Relaxed structures from a DFT study of the reaction SiH2Cl2(g) → SiH2Cl* + Cl* (dissociative adsorption; the two halves go to facing atoms of two dimer rows) at whichever two nearby dimer atoms give the lowest path (bare Ge and bare Ge) on clean Si(001)-2×1, with its top three layers of Ge

They can include metastable forms and reference structures, such as a clean host or a free molecule. Learned potentials proposed many of the starting structures, and made any amorphous part.

A slab (Cl2Ge48H34Si65), relaxed in r2SCAN+rVV10 with the first 64 atoms held:
149
Lattice="15.3748 0 0 0 15.3748 0 0 0 27.5" pbc="T T F"
H 1.922 0.789 6
H 5.766 0.789 6
H 9.609 0.789 6
H 13.453 0.789 6
H 1.922 3.055 6
H 5.766 3.055 6
H 9.609 3.055 6
H 13.453 3.055 6
H 1.922 4.633 6
H 5.766 4.633 6
H 9.609 4.633 6
H 13.453 4.633 6
H 1.922 6.899 6
H 5.766 6.899 6
H 9.609 6.899 6
H 13.453 6.899 6
H 1.922 8.476 6
H 5.766 8.476 6
H 9.609 8.476 6
H 13.453 8.476 6
H 1.922 10.742 6
H 5.766 10.742 6
H 9.609 10.742 6
H 13.453 10.742 6
H 1.922 12.32 6
H 5.766 12.32 6
H 9.609 12.32 6
H 13.453 12.32 6
H 1.922 14.586 6
H 5.766 14.586 6
H 9.609 14.586 6
H 13.453 14.586 6
Si 1.922 1.922 6.968
Si 5.766 1.922 6.968
Si 9.609 1.922 6.968
Si 13.453 1.922 6.968
Si 1.922 5.766 6.968
Si 5.766 5.766 6.968
Si 9.609 5.766 6.968
Si 13.453 5.766 6.968
Si 1.922 9.609 6.968
Si 5.766 9.609 6.968
Si 9.609 9.609 6.968
Si 13.453 9.609 6.968
Si 1.922 13.453 6.968
Si 5.766 13.453 6.968
Si 9.609 13.453 6.968
Si 13.453 13.453 6.968
Si 0 1.922 8.327
Si 3.844 1.922 8.327
Si 7.687 1.922 8.327
Si 11.531 1.922 8.327
Si 0 5.766 8.327
Si 3.844 5.766 8.327
Si 7.687 5.766 8.327
Si 11.531 5.766 8.327
Si 0 9.609 8.327
Si 3.844 9.609 8.327
Si 7.687 9.609 8.327
Si 11.531 9.609 8.327
Si 0 13.453 8.327
Si 3.844 13.453 8.327
Si 7.687 13.453 8.327
Si 11.531 13.453 8.327
Si 7.652 -0.001 9.692
Si 11.553 0 9.673
Si 15.333 -0.001 9.694
Si 3.887 3.845 9.695
Si 7.672 3.844 9.678
Si 11.569 3.844 9.694
Si 15.355 3.847 9.686
Si 3.86 7.688 9.684
Si 7.653 7.687 9.688
Si 11.556 7.685 9.674
Si 15.334 7.688 9.696
Si 3.883 11.53 9.694
Si 7.66 11.534 9.669
Si 11.565 11.53 9.688
Si 15.356 11.53 9.683
Si 3.861 15.373 9.683
Si 9.614 7.691 10.95
Si 9.6 11.521 10.943
Si 1.93 3.85 10.969
Si 9.612 3.861 10.97
Si 1.913 7.69 10.973
Si 1.929 11.531 10.97
Si 1.913 15.372 10.97
Si 9.613 15.359 10.959
Si 5.798 3.848 11.112
Si 13.468 3.856 11.121
Si 5.749 7.694 11.105
Si 13.43 7.69 11.117
Si 5.789 11.527 11.112
Si 13.468 11.522 11.108
Si 5.748 15.367 11.112
Si 13.425 15.37 11.112
Ge 1.919 1.924 12.335
Ge 9.605 1.918 12.311
Ge 9.654 5.78 12.334
Ge 1.922 9.613 12.349
Ge 9.601 9.609 12.3
Ge 9.581 13.436 12.313
Ge 1.916 13.452 12.349
Ge 1.929 5.768 12.352
Ge 5.761 1.918 12.553
Ge 13.453 1.923 12.554
Ge 5.792 5.775 12.555
Ge 13.448 5.775 12.585
Ge 5.79 9.606 12.571
Ge 13.426 9.61 12.575
Ge 5.763 13.446 12.57
Ge 13.437 13.443 12.556
Ge 7.762 1.767 13.935
Ge 11.45 2.067 13.934
Ge 7.797 5.993 13.928
Ge 7.814 9.482 13.914
Ge 11.391 9.715 13.903
Ge 11.428 13.247 13.924
Ge 7.781 13.505 13.927
Ge 0.065 1.788 13.957
Ge 3.774 2.056 13.954
Ge 3.804 5.626 13.955
Ge 11.441 5.751 13.971
Ge 0.068 5.918 13.975
Ge 0.053 9.466 13.96
Ge 3.794 9.756 13.955
Ge 3.778 13.3 13.971
Ge 0.049 13.584 13.959
Ge 0.989 3.851 14.787
Ge 8.75 3.871 14.77
Ge 2.881 7.69 14.771
Ge 0.981 11.524 14.784
Ge 2.851 15.367 14.782
Ge 10.463 15.353 14.781
Ge 8.558 11.501 15.207
Ge 10.741 7.739 15.284
Ge 0.492 -0.001 15.648
Ge 3.351 3.842 15.648
Ge 11.054 3.873 15.671
Ge 0.533 7.696 15.661
Ge 8.243 7.733 15.742
Ge 3.342 11.52 15.668
Ge 11.033 11.486 15.714
Ge 8.152 15.332 15.68
H 13.23 8.943 16.925
Cl 7.407 11.499 17.084
Si 12.126 7.992 17.214
Cl 13.019 6.194 17.733
H 11.373 8.462 18.401

A slab (Cl2Ge48H34Si65), relaxed in r2SCAN+rVV10 with the first 64 atoms held:
149
Lattice="15.3748 0 0 0 15.3748 0 0 0 27.5" pbc="T T F"
H 1.922 0.789 6
H 5.766 0.789 6
H 9.609 0.789 6
H 13.453 0.789 6
H 1.922 3.055 6
H 5.766 3.055 6
H 9.609 3.055 6
H 13.453 3.055 6
H 1.922 4.633 6
H 5.766 4.633 6
H 9.609 4.633 6
H 13.453 4.633 6
H 1.922 6.899 6
H 5.766 6.899 6
H 9.609 6.899 6
H 13.453 6.899 6
H 1.922 8.476 6
H 5.766 8.476 6
H 9.609 8.476 6
H 13.453 8.476 6
H 1.922 10.742 6
H 5.766 10.742 6
H 9.609 10.742 6
H 13.453 10.742 6
H 1.922 12.32 6
H 5.766 12.32 6
H 9.609 12.32 6
H 13.453 12.32 6
H 1.922 14.586 6
H 5.766 14.586 6
H 9.609 14.586 6
H 13.453 14.586 6
Si 1.922 1.922 6.968
Si 5.766 1.922 6.968
Si 9.609 1.922 6.968
Si 13.453 1.922 6.968
Si 1.922 5.766 6.968
Si 5.766 5.766 6.968
Si 9.609 5.766 6.968
Si 13.453 5.766 6.968
Si 1.922 9.609 6.968
Si 5.766 9.609 6.968
Si 9.609 9.609 6.968
Si 13.453 9.609 6.968
Si 1.922 13.453 6.968
Si 5.766 13.453 6.968
Si 9.609 13.453 6.968
Si 13.453 13.453 6.968
Si 0 1.922 8.327
Si 3.844 1.922 8.327
Si 7.687 1.922 8.327
Si 11.531 1.922 8.327
Si 0 5.766 8.327
Si 3.844 5.766 8.327
Si 7.687 5.766 8.327
Si 11.531 5.766 8.327
Si 0 9.609 8.327
Si 3.844 9.609 8.327
Si 7.687 9.609 8.327
Si 11.531 9.609 8.327
Si 0 13.453 8.327
Si 3.844 13.453 8.327
Si 7.687 13.453 8.327
Si 11.531 13.453 8.327
Si 7.65 0 9.691
Si 11.553 0.002 9.671
Si 15.333 -0.001 9.694
Si 3.885 3.844 9.694
Si 7.666 3.843 9.673
Si 11.567 3.843 9.692
Si 15.358 3.845 9.683
Si 3.864 7.689 9.686
Si 7.652 7.689 9.691
Si 11.552 7.687 9.675
Si 15.335 7.689 9.695
Si 3.885 11.529 9.696
Si 7.662 11.532 9.674
Si 11.565 11.528 9.688
Si 15.359 11.53 9.684
Si 3.864 15.373 9.683
Si 9.604 11.513 10.95
Si 1.93 3.849 10.97
Si 9.605 3.855 10.959
Si 1.914 7.69 10.972
Si 9.612 7.705 10.957
Si 1.931 11.528 10.974
Si 1.915 15.372 10.967
Si 9.614 15.365 10.955
Si 5.793 3.849 11.112
Si 13.471 3.849 11.111
Si 5.751 7.699 11.114
Si 13.427 7.691 11.113
Si 5.789 11.525 11.118
Si 13.469 11.522 11.104
Si 5.75 15.366 11.115
Si 13.423 15.37 11.111
Ge 1.921 1.922 12.334
Ge 9.607 1.92 12.314
Ge 1.929 5.769 12.35
Ge 9.642 5.778 12.31
Ge 9.595 9.612 12.333
Ge 9.589 13.441 12.302
Ge 1.917 13.454 12.347
Ge 1.921 9.608 12.355
Ge 5.762 1.921 12.553
Ge 13.456 1.922 12.554
Ge 5.783 5.774 12.557
Ge 13.457 5.768 12.568
Ge 5.794 9.611 12.588
Ge 13.424 9.611 12.573
Ge 5.772 13.447 12.573
Ge 13.432 13.442 12.553
Ge 7.762 1.777 13.94
Ge 11.452 2.071 13.935
Ge 11.441 5.708 13.925
Ge 7.794 5.966 13.92
Ge 11.404 9.74 13.922
Ge 11.424 13.223 13.918
Ge 7.801 13.476 13.919
Ge 0.068 1.786 13.956
Ge 3.776 2.058 13.956
Ge 3.796 5.637 13.96
Ge 0.067 5.917 13.969
Ge 0.046 9.46 13.959
Ge 7.807 9.514 13.96
Ge 3.789 9.753 13.967
Ge 3.779 13.302 13.967
Ge 0.045 13.59 13.952
Ge 0.992 3.85 14.782
Ge 8.754 3.867 14.781
Ge 2.863 7.695 14.793
Ge 0.964 11.525 14.771
Ge 10.463 15.338 14.776
Ge 2.856 15.367 14.78
Ge 10.669 7.71 15.209
Ge 8.475 11.518 15.285
Ge 3.351 3.846 15.647
Ge 0.494 15.372 15.647
Ge 11.065 3.882 15.68
Ge 0.5 7.693 15.672
Ge 8.192 7.701 15.734
Ge 3.311 11.526 15.661
Ge 10.976 11.495 15.744
Ge 8.152 15.324 15.651
H 6.026 12.766 16.949
Cl 11.836 7.703 17.077
Si 7.098 11.774 17.222
Cl 6.147 10.004 17.721
H 7.865 12.208 18.415

A slab (Cl2Ge48H34Si65), relaxed in r2SCAN+rVV10 with the first 64 atoms held:
149
Lattice="15.3748 0 0 0 15.3748 0 0 0 27.5" pbc="T T F"
H 1.922 0.789 6
H 5.766 0.789 6
H 9.609 0.789 6
H 13.453 0.789 6
H 1.922 3.055 6
H 5.766 3.055 6
H 9.609 3.055 6
H 13.453 3.055 6
H 1.922 4.633 6
H 5.766 4.633 6
H 9.609 4.633 6
H 13.453 4.633 6
H 1.922 6.899 6
H 5.766 6.899 6
H 9.609 6.899 6
H 13.453 6.899 6
H 1.922 8.476 6
H 5.766 8.476 6
H 9.609 8.476 6
H 13.453 8.476 6
H 1.922 10.742 6
H 5.766 10.742 6
H 9.609 10.742 6
H 13.453 10.742 6
H 1.922 12.32 6
H 5.766 12.32 6
H 9.609 12.32 6
H 13.453 12.32 6
H 1.922 14.586 6
H 5.766 14.586 6
H 9.609 14.586 6
H 13.453 14.586 6
Si 1.922 1.922 6.968
Si 5.766 1.922 6.968
Si 9.609 1.922 6.968
Si 13.453 1.922 6.968
Si 1.922 5.766 6.968
Si 5.766 5.766 6.968
Si 9.609 5.766 6.968
Si 13.453 5.766 6.968
Si 1.922 9.609 6.968
Si 5.766 9.609 6.968
Si 9.609 9.609 6.968
Si 13.453 9.609 6.968
Si 1.922 13.453 6.968
Si 5.766 13.453 6.968
Si 9.609 13.453 6.968
Si 13.453 13.453 6.968
Si 0 1.922 8.327
Si 3.844 1.922 8.327
Si 7.687 1.922 8.327
Si 11.531 1.922 8.327
Si 0 5.766 8.327
Si 3.844 5.766 8.327
Si 7.687 5.766 8.327
Si 11.531 5.766 8.327
Si 0 9.609 8.327
Si 3.844 9.609 8.327
Si 7.687 9.609 8.327
Si 11.531 9.609 8.327
Si 0 13.453 8.327
Si 3.844 13.453 8.327
Si 7.687 13.453 8.327
Si 11.531 13.453 8.327
Si 7.652 -0.001 9.691
Si 11.554 0 9.672
Si 15.335 -0.001 9.693
Si 3.885 3.844 9.694
Si 7.669 3.843 9.675
Si 11.568 3.844 9.693
Si 15.353 3.847 9.686
Si 3.861 7.688 9.684
Si 7.655 7.688 9.69
Si 11.556 7.685 9.675
Si 15.332 7.688 9.697
Si 3.883 11.53 9.693
Si 7.663 11.533 9.671
Si 11.566 11.53 9.689
Si 15.354 11.53 9.685
Si 3.863 15.373 9.684
Si 9.603 11.516 10.947
Si 1.929 3.849 10.968
Si 9.609 3.859 10.964
Si 1.913 7.69 10.972
Si 9.616 7.696 10.955
Si 1.929 11.531 10.97
Si 1.914 15.371 10.969
Si 9.614 15.36 10.956
Si 5.796 3.846 11.109
Si 13.466 3.856 11.12
Si 5.75 7.694 11.105
Si 13.428 7.69 11.12
Si 5.789 11.529 11.11
Si 13.466 11.52 11.112
Si 5.75 15.369 11.113
Si 13.427 15.37 11.109
Ge 1.922 1.923 12.335
Ge 9.608 1.919 12.308
Ge 1.928 5.767 12.348
Ge 9.644 5.777 12.328
Ge 9.613 9.61 12.316
Ge 9.579 13.438 12.309
Ge 1.917 13.452 12.348
Ge 1.923 9.612 12.35
Ge 5.765 1.921 12.555
Ge 13.456 1.921 12.551
Ge 5.787 5.772 12.552
Ge 13.44 5.774 12.586
Ge 5.79 9.611 12.568
Ge 13.421 9.608 12.583
Ge 5.765 13.448 12.569
Ge 13.437 13.445 12.554
Ge 7.771 1.775 13.936
Ge 11.453 2.068 13.929
Ge 7.79 5.988 13.924
Ge 7.811 9.485 13.913
Ge 11.399 9.708 13.939
Ge 11.427 13.253 13.917
Ge 7.783 13.509 13.928
Ge 0.066 1.786 13.956
Ge 3.777 2.057 13.955
Ge 3.8 5.626 13.953
Ge 11.426 5.744 13.968
Ge 0.066 5.915 13.968
Ge 0.053 9.468 13.959
Ge 3.796 9.758 13.957
Ge 3.779 13.302 13.97
Ge 0.049 13.586 13.958
Ge 0.991 3.849 14.782
Ge 8.762 3.879 14.786
Ge 2.884 7.692 14.77
Ge 0.979 11.526 14.786
Ge 2.853 15.368 14.781
Ge 10.463 15.355 14.778
Ge 8.56 11.504 15.209
Ge 10.706 7.725 15.286
Ge 0.494 -0.002 15.647
Ge 3.351 3.843 15.648
Ge 11.07 3.867 15.677
Ge 0.535 7.694 15.654
Ge 8.208 7.731 15.732
Ge 3.341 11.523 15.668
Ge 11.038 11.511 15.723
Ge 8.155 15.337 15.682
Cl 7.404 11.505 17.083
H 13.283 7.496 17.274
Si 11.827 7.761 17.385
H 11.618 9.057 18.075
Cl 11.016 6.284 18.587

A slab (Cl2Ge48H36Si65), relaxed in r2SCAN+rVV10 with the first 64 atoms held:
151
Lattice="15.3748 0 0 0 15.3748 0 0 0 27.5" pbc="T T F"
H 1.922 0.789 6
H 5.766 0.789 6
H 9.609 0.789 6
H 13.453 0.789 6
H 1.922 3.055 6
H 5.766 3.055 6
H 9.609 3.055 6
H 13.453 3.055 6
H 1.922 4.633 6
H 5.766 4.633 6
H 9.609 4.633 6
H 13.453 4.633 6
H 1.922 6.899 6
H 5.766 6.899 6
H 9.609 6.899 6
H 13.453 6.899 6
H 1.922 8.476 6
H 5.766 8.476 6
H 9.609 8.476 6
H 13.453 8.476 6
H 1.922 10.742 6
H 5.766 10.742 6
H 9.609 10.742 6
H 13.453 10.742 6
H 1.922 12.32 6
H 5.766 12.32 6
H 9.609 12.32 6
H 13.453 12.32 6
H 1.922 14.586 6
H 5.766 14.586 6
H 9.609 14.586 6
H 13.453 14.586 6
Si 1.922 1.922 6.968
Si 5.766 1.922 6.968
Si 9.609 1.922 6.968
Si 13.453 1.922 6.968
Si 1.922 5.766 6.968
Si 5.766 5.766 6.968
Si 9.609 5.766 6.968
Si 13.453 5.766 6.968
Si 1.922 9.609 6.968
Si 5.766 9.609 6.968
Si 9.609 9.609 6.968
Si 13.453 9.609 6.968
Si 1.922 13.453 6.968
Si 5.766 13.453 6.968
Si 9.609 13.453 6.968
Si 13.453 13.453 6.968
Si 0 1.922 8.327
Si 3.844 1.922 8.327
Si 7.687 1.922 8.327
Si 11.531 1.922 8.327
Si 0 5.766 8.327
Si 3.844 5.766 8.327
Si 7.687 5.766 8.327
Si 11.531 5.766 8.327
Si 0 9.609 8.327
Si 3.844 9.609 8.327
Si 7.687 9.609 8.327
Si 11.531 9.609 8.327
Si 0 13.453 8.327
Si 3.844 13.453 8.327
Si 7.687 13.453 8.327
Si 11.531 13.453 8.327
Si 3.862 0 9.682
Si 7.648 0.001 9.691
Si 11.547 0.002 9.679
Si 15.338 0.002 9.687
Si 3.881 3.843 9.689
Si 7.673 3.842 9.68
Si 11.57 3.842 9.693
Si 15.352 3.845 9.685
Si 3.859 7.686 9.681
Si 7.654 7.686 9.685
Si 11.553 7.686 9.68
Si 15.337 7.686 9.69
Si 3.884 11.532 9.69
Si 7.668 11.533 9.679
Si 11.565 11.532 9.688
Si 15.357 11.532 9.682
Si 1.914 0.001 10.967
Si 1.928 3.847 10.967
Si 9.616 3.848 10.972
Si 1.913 7.688 10.971
Si 9.605 7.688 10.961
Si 1.93 11.535 10.967
Si 9.613 11.529 10.965
Si 9.603 15.369 10.968
Si 13.435 0.01 11.099
Si 5.786 3.836 11.102
Si 13.47 3.851 11.12
Si 5.75 7.686 11.099
Si 13.438 7.678 11.11
Si 5.786 11.536 11.109
Si 13.467 11.528 11.105
Si 5.745 15.371 11.111
Ge 1.918 1.924 12.338
Ge 9.601 1.918 12.345
Ge 1.922 5.766 12.348
Ge 9.651 5.768 12.333
Ge 1.924 9.614 12.341
Ge 9.609 9.607 12.32
Ge 1.924 13.455 12.344
Ge 9.577 13.452 12.333
Ge 5.762 1.92 12.549
Ge 5.754 5.762 12.529
Ge 5.753 9.602 12.534
Ge 13.47 9.606 12.539
Ge 13.475 13.461 12.525
Ge 13.452 1.922 12.551
Ge 13.443 5.767 12.57
Ge 5.771 13.456 12.556
Ge 7.762 5.778 13.894
Ge 7.766 9.574 13.884
Ge 11.451 9.597 13.881
Ge 11.473 13.445 13.894
Ge 7.765 13.586 13.947
Ge 0.061 1.785 13.956
Ge 7.738 1.76 13.966
Ge 3.777 2.059 13.952
Ge 11.466 2.07 13.96
Ge 3.789 5.622 13.958
Ge 11.444 5.66 13.961
Ge 0.059 5.91 13.965
Ge 0.066 9.466 13.958
Ge 3.786 9.754 13.954
Ge 3.787 13.309 13.959
Ge 0.062 13.593 13.958
Ge 10.487 0.053 14.819
Ge 0.981 3.848 14.781
Ge 8.723 3.781 14.805
Ge 2.872 7.689 14.767
Ge 0.983 11.529 14.775
Ge 2.862 15.37 14.777
Ge 8.364 11.556 15.116
Ge 8.418 7.68 15.232
Ge 10.899 7.662 15.217
Ge 10.843 11.521 15.204
Ge 0.501 0.003 15.646
Ge 3.344 3.838 15.647
Ge 11.079 3.86 15.648
Ge 0.521 7.69 15.654
Ge 3.346 11.531 15.653
Ge 8.124 15.351 15.665
H 7.807 7.662 16.638
H 11.396 11.542 16.635
Cl 7.564 11.484 17.155
Si 11.897 7.85 17.368
H 12.764 9.054 17.409
Cl 13.105 6.216 17.737
H 10.898 7.924 18.46

A slab (Cl2Ge48H34Si65), relaxed in r2SCAN+rVV10 with the first 64 atoms held:
149
Lattice="15.3748 0 0 0 15.3748 0 0 0 27.5" pbc="T T F"
H 1.922 0.789 6
H 5.766 0.789 6
H 9.609 0.789 6
H 13.453 0.789 6
H 1.922 3.055 6
H 5.766 3.055 6
H 9.609 3.055 6
H 13.453 3.055 6
H 1.922 4.633 6
H 5.766 4.633 6
H 9.609 4.633 6
H 13.453 4.633 6
H 1.922 6.899 6
H 5.766 6.899 6
H 9.609 6.899 6
H 13.453 6.899 6
H 1.922 8.476 6
H 5.766 8.476 6
H 9.609 8.476 6
H 13.453 8.476 6
H 1.922 10.742 6
H 5.766 10.742 6
H 9.609 10.742 6
H 13.453 10.742 6
H 1.922 12.32 6
H 5.766 12.32 6
H 9.609 12.32 6
H 13.453 12.32 6
H 1.922 14.586 6
H 5.766 14.586 6
H 9.609 14.586 6
H 13.453 14.586 6
Si 1.922 1.922 6.968
Si 5.766 1.922 6.968
Si 9.609 1.922 6.968
Si 13.453 1.922 6.968
Si 1.922 5.766 6.968
Si 5.766 5.766 6.968
Si 9.609 5.766 6.968
Si 13.453 5.766 6.968
Si 1.922 9.609 6.968
Si 5.766 9.609 6.968
Si 9.609 9.609 6.968
Si 13.453 9.609 6.968
Si 1.922 13.453 6.968
Si 5.766 13.453 6.968
Si 9.609 13.453 6.968
Si 13.453 13.453 6.968
Si 0 1.922 8.327
Si 3.844 1.922 8.327
Si 7.687 1.922 8.327
Si 11.531 1.922 8.327
Si 0 5.766 8.327
Si 3.844 5.766 8.327
Si 7.687 5.766 8.327
Si 11.531 5.766 8.327
Si 0 9.609 8.327
Si 3.844 9.609 8.327
Si 7.687 9.609 8.327
Si 11.531 9.609 8.327
Si 0 13.453 8.327
Si 3.844 13.453 8.327
Si 7.687 13.453 8.327
Si 11.531 13.453 8.327
Si 3.86 0 9.68
Si 7.647 0 9.691
Si 11.548 0.002 9.679
Si 15.338 0.001 9.687
Si 3.88 3.843 9.689
Si 7.672 3.842 9.681
Si 11.57 3.843 9.693
Si 15.354 3.844 9.683
Si 3.858 7.686 9.68
Si 7.654 7.687 9.688
Si 11.553 7.687 9.682
Si 15.337 7.685 9.69
Si 3.884 11.532 9.69
Si 7.667 11.532 9.682
Si 11.566 11.531 9.689
Si 15.359 11.532 9.68
Si 1.914 0 10.967
Si 1.928 3.846 10.968
Si 9.615 3.848 10.972
Si 1.914 7.686 10.971
Si 9.606 7.687 10.969
Si 1.93 11.534 10.967
Si 9.613 11.531 10.97
Si 9.604 15.371 10.967
Si 13.435 0.01 11.1
Si 5.785 3.835 11.102
Si 13.473 3.849 11.115
Si 5.747 7.684 11.097
Si 13.439 7.676 11.11
Si 5.784 11.539 11.111
Si 13.47 11.531 11.101
Si 5.741 15.372 11.108
Ge 1.918 1.923 12.339
Ge 9.601 1.919 12.344
Ge 1.921 5.765 12.349
Ge 9.664 5.769 12.34
Ge 1.926 9.612 12.34
Ge 9.604 9.61 12.332
Ge 1.921 13.454 12.344
Ge 9.564 13.451 12.336
Ge 5.759 1.919 12.547
Ge 13.454 1.923 12.549
Ge 5.751 5.762 12.528
Ge 5.745 9.601 12.531
Ge 13.475 9.61 12.531
Ge 13.472 13.46 12.526
Ge 13.449 5.762 12.567
Ge 5.764 13.46 12.556
Ge 7.755 5.79 13.898
Ge 7.746 9.563 13.896
Ge 11.469 9.606 13.885
Ge 11.475 13.42 13.901
Ge 7.754 13.597 13.947
Ge 0.061 1.788 13.956
Ge 7.735 1.755 13.962
Ge 3.777 2.062 13.954
Ge 11.468 2.068 13.955
Ge 3.787 5.624 13.959
Ge 11.459 5.642 13.965
Ge 0.06 5.911 13.966
Ge 0.067 9.471 13.953
Ge 3.784 9.759 13.957
Ge 3.782 13.314 13.959
Ge 0.059 13.597 13.958
Ge 2.859 0 14.78
Ge 10.495 0.044 14.801
Ge 8.715 3.781 14.789
Ge 0.979 3.85 14.785
Ge 2.874 7.692 14.77
Ge 0.98 11.534 14.775
Ge 8.338 11.559 15.113
Ge 10.934 7.656 15.206
Ge 8.426 7.678 15.266
Ge 10.843 11.513 15.252
Ge 0.498 0.006 15.646
Ge 3.344 3.841 15.648
Ge 0.519 7.695 15.648
Ge 11.067 3.847 15.65
Ge 3.342 11.536 15.655
Ge 8.136 15.356 15.666
Cl 7.47 11.501 17.124
Si 11.946 7.862 17.35
H 12.862 9.029 17.35
Cl 13.084 6.19 17.775
H 10.951 8.011 18.438
